Relaxed structures: P63mc AlN(11-20) on Pna21 CdP2(010)

2 cells of AlN(11-20) on 1 of CdP2(010), with [1-100] along [001]; the film is strained by −0.2% and −3.8% in the plane and +1.6% along its normal. The learned potential PET-MAD placed the film on the substrate, for up to three pairs of terminations. DFT then relaxed up to 6 Å on each side of the interface, with the rest of the substrate held and the rest of the film rigid, and the same atoms of each slab alone.

The interface (48 Al, 14 Cd, 48 N and 28 P atoms), relaxed in r2SCAN+rVV10:
138
Lattice="5.1701 0 0 0 9.9192 0 0 0 51.84" pbc="T T F"
Cd 5.036 1.208 6.578
P 3.156 9.587 7
P 1.864 1.167 8.059
P 4.423 8.567 8.459
Cd 2.388 3.349 9.226
P 0.7 9.915 9.503
P 0.666 5.179 9.62
Cd 2.645 8.373 10.331
P 4.42 3.811 10.672
P 1.766 6.155 11.227
Cd 5.155 1.514 11.48
P 3.342 4.927 12.188
P 3.357 9.857 12.401
Cd 0.003 6.48 13.086
P 1.79 1.186 13.31
P 4.375 8.733 13.945
Cd 2.588 3.439 14.169
P 0.772 0.062 14.854
P 0.772 5.022 15.103
Cd 2.588 8.398 15.787
P 4.375 3.774 16.011
P 1.79 6.145 16.646
Cd 0.003 1.521 16.87
P 3.357 4.897 17.555
P 3.357 9.857 17.804
Cd 0.003 6.48 18.489
P 1.79 1.186 18.712
P 4.375 8.733 19.347
Cd 2.588 3.439 19.571
P 0.762 0.074 20.265
P 0.744 4.997 20.501
Cd 2.561 8.391 21.15
P 4.328 3.765 21.453
P 1.826 6.11 22.022
Cd 0.062 1.543 22.316
P 3.244 4.743 23.079
P 3.324 9.86 23.16
Cd 4.96 6.585 23.471
P 1.917 1.364 24.122
P 4.351 8.727 24.706
P 0.69 0.277 25.503
Cd 2.338 8.526 26.342
Al 0.556 0.779 27.886
N 4.121 5.047 27.947
N 0.894 7.431 27.902
N 0.702 2.578 27.972
N 4.077 9.887 28.001
Al 4.24 3.262 28.105
Al 0.636 5.637 28.109
Al 4.393 8.142 28.147
N 1.493 0.06 29.451
Al 3.261 0.646 29.489
N 3.302 2.536 29.524
Al 1.543 3.112 29.503
Al 3.312 5.6 29.514
N 3.393 7.473 29.548
Al 1.647 8.103 29.513
N 1.56 5.006 29.554
N 4.1 0.064 31.1
Al 0.701 0.65 31.073
N 0.737 2.534 31.111
Al 4.144 3.123 31.114
N 4.133 5.013 31.112
Al 0.725 5.611 31.125
N 0.777 7.504 31.088
Al 4.18 8.104 31.133
N 1.532 0.059 32.667
Al 3.298 0.654 32.682
N 3.321 2.538 32.687
Al 1.558 3.126 32.681
N 1.547 5.016 32.689
Al 3.31 5.606 32.684
N 3.337 7.494 32.684
Al 1.575 8.096 32.684
N 4.13 0.058 34.26
Al 0.723 0.652 34.26
N 0.74 2.538 34.26
Al 4.149 3.132 34.26
N 4.13 5.018 34.26
Al 0.723 5.612 34.26
N 0.74 7.498 34.26
Al 4.149 8.092 34.26
N 1.545 0.058 35.836
Al 3.308 0.652 35.836
N 3.325 2.538 35.836
Al 1.563 3.132 35.836
N 1.545 5.018 35.836
Al 3.308 5.612 35.836
N 3.325 7.498 35.836
Al 1.563 8.092 35.836
N 4.13 0.058 37.412
Al 0.723 0.652 37.411
N 0.74 2.538 37.411
Al 4.149 3.132 37.411
N 4.13 5.018 37.412
Al 0.723 5.612 37.411
N 0.74 7.498 37.411
Al 4.149 8.092 37.411
N 1.545 0.058 38.987
Al 3.308 0.652 38.987
N 3.325 2.538 38.987
Al 1.563 3.132 38.987
N 1.545 5.018 38.987
Al 3.308 5.612 38.987
N 3.325 7.498 38.987
Al 1.563 8.092 38.987
N 4.13 0.056 40.559
Al 0.719 0.652 40.557
N 0.739 2.536 40.558
Al 4.151 3.132 40.557
N 4.13 5.016 40.559
Al 0.719 5.612 40.557
N 0.739 7.496 40.558
Al 4.151 8.092 40.557
N 1.536 0.061 42.137
Al 3.3 0.654 42.117
N 3.333 2.541 42.137
Al 1.569 3.134 42.116
N 1.536 5.021 42.137
Al 3.3 5.613 42.117
N 3.333 7.5 42.137
Al 1.569 8.093 42.116
N 4.128 0.047 43.705
Al 0.708 0.642 43.744
N 0.741 2.526 43.703
Al 4.16 3.122 43.744
N 4.128 5.006 43.705
Al 0.708 5.602 43.744
N 0.741 7.486 43.703
Al 4.16 8.082 43.744
Al 3.16 0.745 45.108
Al 1.706 3.224 45.108
Al 3.16 5.705 45.108
Al 1.706 8.183 45.108
N 1.533 0.027 45.28
N 3.335 2.507 45.281
N 1.533 4.987 45.28
N 3.335 7.467 45.281

The strained slab of P63mc AlN(11-20) alone (48 Al and 48 N atoms), relaxed in r2SCAN+rVV10:
96
Lattice="5.1701 0 0 0 9.9192 0 0 0 30.72" pbc="T T F"
N 0.746 2.475 6.683
N 4.108 4.955 6.683
N 0.746 7.435 6.683
N 4.108 9.915 6.683
Al 0.572 0.709 6.853
Al 4.282 3.189 6.854
Al 0.572 5.669 6.853
Al 4.282 8.149 6.854
Al 3.286 0.606 8.225
Al 1.569 3.086 8.225
Al 3.286 5.566 8.225
Al 1.568 8.046 8.225
N 1.533 0.011 8.267
N 3.321 2.491 8.268
N 1.533 4.971 8.267
N 3.321 7.451 8.268
N 4.112 0.025 9.838
N 0.742 2.504 9.837
N 4.112 4.984 9.838
N 0.742 7.464 9.837
Al 0.708 0.617 9.853
Al 4.146 3.096 9.853
Al 0.708 5.576 9.853
Al 4.146 8.056 9.853
N 1.535 0.022 11.421
Al 3.298 0.616 11.417
N 3.319 2.501 11.421
Al 1.556 3.095 11.417
N 1.535 4.981 11.421
Al 3.298 5.575 11.417
N 3.319 7.461 11.421
Al 1.556 8.055 11.417
N 4.122 0.023 12.996
Al 0.714 0.617 12.996
N 0.731 2.503 12.995
Al 4.14 3.097 12.995
N 4.122 4.982 12.996
Al 0.714 5.577 12.996
N 0.731 7.463 12.995
Al 4.14 8.056 12.995
N 1.537 0.023 14.571
Al 3.299 0.617 14.571
N 3.317 2.503 14.571
Al 1.555 3.097 14.571
N 1.537 4.982 14.571
Al 3.299 5.577 14.571
N 3.317 7.463 14.571
Al 1.555 8.056 14.571
N 4.122 0.023 16.147
Al 0.714 0.617 16.147
N 0.731 2.503 16.147
Al 4.14 3.097 16.147
N 4.122 4.982 16.147
Al 0.714 5.577 16.147
N 0.731 7.463 16.147
Al 4.14 8.056 16.147
N 1.537 0.023 17.723
Al 3.299 0.617 17.723
N 3.317 2.503 17.722
Al 1.555 3.097 17.723
N 1.537 4.982 17.723
Al 3.299 5.577 17.723
N 3.317 7.463 17.722
Al 1.555 8.056 17.723
N 4.122 0.021 19.294
Al 0.71 0.617 19.293
N 0.731 2.501 19.293
Al 4.142 3.097 19.293
N 4.122 4.981 19.294
Al 0.71 5.577 19.293
N 0.731 7.46 19.293
Al 4.142 8.057 19.293
N 1.528 0.026 20.872
Al 3.291 0.618 20.852
N 3.324 2.505 20.872
Al 1.561 3.098 20.851
N 1.528 4.985 20.872
Al 3.291 5.578 20.852
N 3.324 7.465 20.872
Al 1.561 8.058 20.851
N 4.119 0.011 22.441
N 0.732 2.491 22.439
N 4.119 4.971 22.441
N 0.732 7.45 22.439
Al 0.699 0.607 22.479
Al 4.152 3.087 22.48
Al 0.699 5.566 22.479
Al 4.152 8.047 22.48
Al 3.151 0.71 23.843
Al 1.698 3.188 23.843
Al 3.151 5.67 23.843
Al 1.698 8.148 23.843
N 3.326 2.472 24.016
N 1.524 4.952 24.015
N 3.326 7.432 24.016
N 1.524 9.911 24.015
